Relaxed structures: HfCo2Al5

In HfCo2Al5, every Hf atom was replaced by Sc, Mn or Nb. Each began in the structure of HfCo2Al5, and the atoms and the lattice relaxed within its symmetry.

HfCo2Al5 (I4/mmm), relaxed in PBEsol (VASP):
{"group": "I4/mmm", "cell": {"a": 3.94, "c": 14.507}, "sites": [["Al", "2b", 0, 0, 0.5], ["Al", "8g", 0, 0.5, 0.1499], ["Co", "4e", 0, 0, 0.2409], ["Hf", "2a", 0, 0, 0]]}

HfCo2Al5 (I4/mmm), relaxed in N12 (VASP):
{"group": "I4/mmm", "cell": {"a": 3.939, "c": 14.454}, "sites": [["Al", "2b", 0, 0, 0.5], ["Al", "8g", 0, 0.5, 0.1509], ["Co", "4e", 0, 0, 0.2407], ["Hf", "2a", 0, 0, 0]]}

ScCo2Al5 (I4/mmm), relaxed in N12 (VASP):
{"group": "I4/mmm", "cell": {"a": 3.974, "c": 14.612}, "sites": [["Al", "2b", 0, 0, 0.5], ["Al", "8g", 0, 0.5, 0.1525], ["Co", "4e", 0, 0, 0.2405], ["Sc", "2a", 0, 0, 0]]}

NbCo2Al5 (I4/mmm), relaxed in N12 (VASP):
{"group": "I4/mmm", "cell": {"a": 3.885, "c": 14.119}, "sites": [["Al", "2b", 0, 0, 0.5], ["Al", "8g", 0, 0.5, 0.1466], ["Co", "4e", 0, 0, 0.2435], ["Nb", "2a", 0, 0, 0]]}
